Relaxed point defects in PtB (R-3m)

Each is one defect in a periodic cell, named by the atoms that it adds and removes. Nearby atoms may have rearranged, and its site needn't be the most stable one. Unless it was free, the lattice is the bulk crystal's, which may come from another functional.

Cu in place of one Pt atom (B36CuPt35), relaxed in r2SCAN:
72
Lattice="7.6975 0.8888 5.6706 3.079 7.1106 -5.6706 0 8.8883 5.6706" pbc="T T T"
Pt 4.625 7.999 -4.01
Cu 3.08 7.111 -1.794
Pt 3.093 12.443 -1.651
Pt 1.565 4.495 -1.649
Pt 6.097 7.105 -1.643
Pt 4.595 9.721 -1.641
B 3.073 3.56 -0.482
B 1.586 6.25 -0.475
B 4.568 6.244 -0.474
B 7.675 6.222 -0.495
B 3.08 8.834 -0.471
B 6.149 8.876 -0.469
B 4.618 11.528 -0.494
B 3.073 14.225 -0.486
B 3.079 7.108 0.317
B 1.551 4.445 0.493
B 4.607 4.444 0.496
B 6.153 7.117 0.501
B 9.237 7.113 0.497
B 4.625 9.764 0.505
B 7.7 9.782 0.494
B 3.076 12.431 0.482
B 6.159 12.439 0.502
B 4.617 15.107 0.499
Pt 6.148 3.567 1.648
Pt 1.565 6.234 1.648
Pt 4.591 6.235 1.648
Pt 7.691 6.226 1.646
Pt 3.077 8.856 1.649
Pt 4.612 11.546 1.648
Pt 3.076 3.541 1.663
Pt 6.174 8.894 1.67
Pt 9.239 8.893 1.666
Pt 7.71 11.557 1.653
Pt 3.076 14.208 1.657
Pt 6.158 14.218 1.654
Pt 4.605 2.653 4.033
Pt 7.692 2.68 4.026
Pt 3.076 5.32 4.033
Pt 6.154 5.347 4.015
Pt 1.537 8.001 4.03
Pt 4.631 8 4.032
Pt 7.759 8.01 4.028
Pt 9.272 10.619 4.028
Pt 3.073 10.665 4.021
Pt 6.169 10.67 4.03
Pt 7.697 13.327 4.023
Pt 4.585 13.378 4.025
B 6.159 1.777 5.192
B 4.623 4.441 5.181
B 7.706 4.466 5.17
B 3.081 7.107 5.185
B 6.183 7.123 5.174
B 1.527 9.778 5.186
B 4.623 9.78 5.181
B 7.707 9.782 5.195
B 9.241 12.43 5.167
B 6.141 12.458 5.174
B 7.701 2.668 6.165
B 6.168 5.337 6.153
B 4.622 7.998 6.169
B 7.707 8.013 6.169
B 3.084 10.667 6.152
B 6.153 10.676 6.165
B 9.233 10.658 6.171
B 7.695 13.334 6.16
Pt 7.708 4.451 7.315
Pt 6.17 7.115 7.316
Pt 4.613 9.778 7.325
Pt 7.685 9.787 7.335
Pt 9.233 12.44 7.314
Pt 6.144 8.889 9.699
